Relaxed structures from a DFT study of Fe on Ga's site next to P on N's site in GaN (P63mc)

They can include metastable forms, forms that only their symmetry keeps from distorting, and reference structures, such as a clean host or a free molecule. Many lattices were held, and may come from another functional. Learned potentials proposed many of the starting structures, and made any amorphous part.

A supercell with the defect (1 Fe, 35 Ga, 35 N and 1 P atoms, charge +1, net moment 4 μB), relaxed in HSE06:
72
Lattice="-7.9599 2.7574 5.1846 7.9599 -2.7574 5.1846 4.7759 8.2721 5.1846" pbc="T T T"
N -0.038 1.913 1.951
Ga -1.586 0.921 2.593
Ga 1.593 1.181 2.637
N -1.58 0.918 4.541
N 4.78 0.92 4.543
N -3.184 3.676 4.55
N -0.007 3.689 4.545
N 3.18 3.678 4.544
N 6.382 -1.84 4.55
N 1.595 0.95 4.555
Ga 4.8 -0.907 5.189
Ga -3.16 1.844 5.184
Ga 3.205 1.847 5.184
Ga 6.366 1.847 5.184
Ga -0.011 1.857 5.183
Ga -1.595 4.601 5.189
Ga 1.589 4.59 5.189
Ga 4.766 4.583 5.19
Ga 3.16 7.356 5.186
P 6.366 7.353 6.993
N 4.787 -0.914 7.136
N -3.097 1.836 7.135
N 0.023 1.848 7.13
N 3.191 1.818 7.129
N 6.349 1.863 7.133
N 4.726 4.536 7.136
N 7.997 4.53 7.137
N -1.594 4.601 7.139
N 1.581 4.588 7.139
N -4.731 4.658 7.136
N -0.029 7.346 7.131
N 3.095 7.355 7.135
Ga 1.603 0.941 7.719
Ga 0.032 9.176 7.716
Ga -1.531 0.916 7.783
Ga 4.784 0.921 7.781
Ga 7.934 0.977 7.779
Ga 3.147 3.635 7.78
Ga 9.58 3.634 7.78
Ga -3.175 3.677 7.778
Ga -0.009 3.684 7.779
Ga 6.357 3.688 7.778
Ga 4.545 6.312 7.824
Ga 8.187 6.308 7.824
Ga -1.605 6.432 7.782
Ga 1.534 6.42 7.781
Ga -4.752 6.473 7.782
N 1.595 0.966 9.703
N -0.008 3.688 9.727
N 3.182 3.676 9.726
N 6.361 3.68 9.726
N 9.547 3.668 9.728
N -1.599 6.444 9.734
N 1.589 6.424 9.729
N 4.751 6.425 9.743
N 7.99 6.421 9.746
N -3.225 9.173 9.702
N 0.046 9.167 9.702
Fe -1.588 10.109 9.967
Ga 6.37 7.355 10.323
Ga -0.008 1.861 10.372
Ga 3.201 1.85 10.374
Ga 1.591 4.588 10.368
Ga 4.772 4.579 10.368
Ga 7.954 4.57 10.369
Ga 0.001 7.33 10.373
Ga 3.161 7.362 10.37
N 1.602 4.579 12.319
N 4.786 4.608 12.314
N 3.186 7.355 12.321
N 6.375 7.353 12.31
Ga 4.764 6.427 12.902

A supercell with the defect (1 Fe, 35 Ga, 35 N and 1 P atoms, charge +1, net moment 4 μB), relaxed in PBEsol:
72
Lattice="-7.9599 2.7574 5.1846 7.9599 -2.7574 5.1846 4.7759 8.2721 5.1846" pbc="T T T"
N -0.036 1.907 1.95
Ga -1.587 0.921 2.595
Ga 1.594 1.166 2.64
N 6.381 -1.839 4.55
N -1.58 0.919 4.541
N 4.78 0.919 4.543
N -3.183 3.675 4.549
N -0.006 3.688 4.544
N 3.18 3.677 4.544
N 1.595 0.95 4.555
Ga 4.8 -0.908 5.192
Ga -3.166 1.843 5.183
Ga 3.205 1.846 5.186
Ga 6.366 1.847 5.185
Ga -0.011 1.856 5.186
Ga -1.596 4.6 5.19
Ga 1.589 4.591 5.19
Ga 4.768 4.588 5.188
Ga 3.166 7.356 5.186
P 6.367 7.353 6.93
N 4.786 -0.915 7.137
N -3.103 1.836 7.133
N 0.022 1.848 7.132
N 3.19 1.818 7.131
N 6.348 1.862 7.134
N 4.729 4.54 7.134
N 7.994 4.534 7.136
N -1.595 4.6 7.139
N 1.582 4.589 7.138
N -4.732 4.652 7.134
N -0.027 7.348 7.132
N 3.102 7.356 7.133
Ga 1.602 0.933 7.726
Ga 0.024 9.181 7.724
Ga -1.534 0.915 7.785
Ga 4.783 0.921 7.782
Ga 7.935 0.976 7.78
Ga 3.147 3.637 7.781
Ga 9.581 3.637 7.782
Ga -3.176 3.676 7.779
Ga -0.008 3.684 7.78
Ga 6.357 3.689 7.779
Ga 4.559 6.319 7.828
Ga 8.174 6.316 7.828
Ga -1.605 6.432 7.784
Ga 1.538 6.422 7.782
Ga -4.754 6.471 7.783
N 1.594 0.956 9.701
N -0.006 3.688 9.728
N 3.182 3.675 9.726
N 6.362 3.68 9.726
N 9.548 3.669 9.728
N -1.599 6.443 9.734
N 1.59 6.426 9.728
N 4.751 6.424 9.743
N 7.991 6.42 9.745
N -3.219 9.178 9.701
N 0.038 9.172 9.701
Fe -1.589 10.108 9.993
Ga 6.37 7.354 10.321
Ga 3.197 1.844 10.372
Ga -0.005 1.856 10.372
Ga 1.591 4.589 10.369
Ga 4.772 4.578 10.37
Ga 7.954 4.572 10.371
Ga -0.001 7.336 10.372
Ga 3.162 7.362 10.373
N 1.601 4.58 12.318
N 4.785 4.608 12.315
N 3.187 7.355 12.322
N 6.375 7.353 12.298
Ga 4.771 6.431 12.91

A supercell with the defect (1 Fe, 35 Ga, 35 N and 1 P atoms, charge +1, net moment 4 μB), relaxed in RPBE:
72
Lattice="-7.9599 2.7574 5.1846 7.9599 -2.7574 5.1846 4.7759 8.2721 5.1846" pbc="T T T"
N -0.037 1.908 1.95
Ga -1.585 0.921 2.596
Ga 1.593 1.162 2.638
N -1.58 0.918 4.541
N 4.78 0.919 4.542
N -3.183 3.675 4.549
N -0.006 3.688 4.544
N 3.18 3.677 4.545
N 6.381 -1.839 4.55
N 1.595 0.948 4.555
Ga 4.8 -0.907 5.191
Ga -3.165 1.844 5.184
Ga 3.205 1.845 5.185
Ga 6.366 1.847 5.185
Ga -0.011 1.856 5.185
Ga -1.596 4.6 5.19
Ga 1.589 4.591 5.19
Ga 4.768 4.588 5.19
Ga 3.165 7.357 5.187
P 6.367 7.353 6.934
N 4.787 -0.915 7.138
N -3.103 1.837 7.133
N 0.022 1.849 7.131
N 3.192 1.818 7.13
N 6.348 1.864 7.133
N 4.729 4.54 7.134
N 7.993 4.533 7.136
N -1.596 4.6 7.139
N 1.582 4.589 7.139
N -4.731 4.652 7.134
N -0.028 7.348 7.132
N 3.102 7.357 7.134
Ga 1.602 0.934 7.725
Ga 0.026 9.18 7.722
Ga -1.533 0.915 7.786
Ga 4.784 0.921 7.783
Ga 7.935 0.977 7.78
Ga 3.147 3.637 7.781
Ga 9.581 3.636 7.782
Ga -3.177 3.675 7.779
Ga -0.009 3.684 7.781
Ga 6.357 3.69 7.779
Ga 4.562 6.321 7.826
Ga 8.17 6.318 7.826
Ga -1.605 6.432 7.784
Ga 1.537 6.421 7.783
Ga -4.754 6.471 7.784
N 1.594 0.961 9.701
N -0.007 3.688 9.728
N 3.182 3.675 9.726
N 6.362 3.68 9.726
N 9.547 3.669 9.728
N -1.599 6.444 9.734
N 1.59 6.426 9.729
N 4.753 6.426 9.744
N 7.989 6.421 9.746
N -3.224 9.175 9.7
N 0.043 9.168 9.701
Fe -1.589 10.108 9.99
Ga 6.37 7.354 10.319
Ga 3.198 1.844 10.373
Ga -0.006 1.856 10.373
Ga 1.591 4.588 10.369
Ga 4.772 4.578 10.369
Ga 7.954 4.572 10.37
Ga -0.002 7.335 10.374
Ga 3.162 7.363 10.373
N 1.601 4.579 12.318
N 4.786 4.608 12.315
N 3.186 7.356 12.322
N 6.375 7.353 12.3
Ga 4.77 6.431 12.908

A supercell with the defect (1 Fe, 35 Ga, 35 N and 1 P atoms, charge +1, net moment 4 μB), relaxed in r2SCAN:
72
Lattice="-7.9599 2.7574 5.1846 7.9599 -2.7574 5.1846 4.7759 8.2721 5.1846" pbc="T T T"
N -0.036 1.911 1.951
Ga -1.586 0.921 2.594
Ga 1.593 1.163 2.637
N -1.58 0.918 4.54
N 4.78 0.919 4.541
N -3.184 3.675 4.55
N -0.006 3.688 4.545
N 3.179 3.676 4.544
N 6.382 -1.841 4.551
N 1.595 0.942 4.559
Ga 4.8 -0.907 5.191
Ga -3.162 1.843 5.183
Ga 3.206 1.845 5.186
Ga 6.366 1.846 5.185
Ga -0.011 1.857 5.185
Ga -1.594 4.601 5.19
Ga 1.589 4.592 5.19
Ga 4.767 4.584 5.19
Ga 3.164 7.356 5.188
P 6.366 7.354 6.956
N 4.79 -0.911 7.135
N -3.101 1.835 7.134
N 3.195 1.821 7.129
N 0.018 1.851 7.13
N 6.349 1.863 7.133
N 4.727 4.54 7.135
N 7.995 4.533 7.136
N -1.595 4.601 7.138
N 1.581 4.589 7.139
N -4.733 4.654 7.135
N -0.028 7.343 7.13
N 3.099 7.355 7.135
Ga 1.602 0.941 7.722
Ga 0.031 9.176 7.718
Ga -1.535 0.915 7.786
Ga 4.784 0.921 7.783
Ga 7.935 0.976 7.78
Ga 3.147 3.638 7.781
Ga 9.579 3.636 7.782
Ga -3.176 3.675 7.778
Ga -0.01 3.684 7.779
Ga 6.356 3.688 7.778
Ga 4.561 6.32 7.824
Ga 8.171 6.316 7.824
Ga -1.606 6.43 7.784
Ga 1.537 6.42 7.782
Ga -4.756 6.47 7.783
N 1.594 0.966 9.697
N -0.006 3.688 9.727
N 3.18 3.677 9.726
N 6.361 3.679 9.725
N 9.548 3.669 9.728
N -1.599 6.443 9.734
N 1.589 6.426 9.729
N 4.757 6.427 9.747
N 7.984 6.423 9.748
N -3.223 9.173 9.696
N 0.044 9.167 9.695
Fe -1.588 10.11 9.978
Ga 6.37 7.355 10.333
Ga 3.2 1.849 10.373
Ga -0.006 1.86 10.373
Ga 1.591 4.59 10.369
Ga 4.773 4.579 10.37
Ga 7.954 4.572 10.37
Ga 0.001 7.335 10.372
Ga 3.163 7.364 10.373
N 1.601 4.58 12.319
N 4.785 4.603 12.313
N 3.183 7.357 12.32
N 6.375 7.354 12.315
Ga 4.764 6.427 12.905
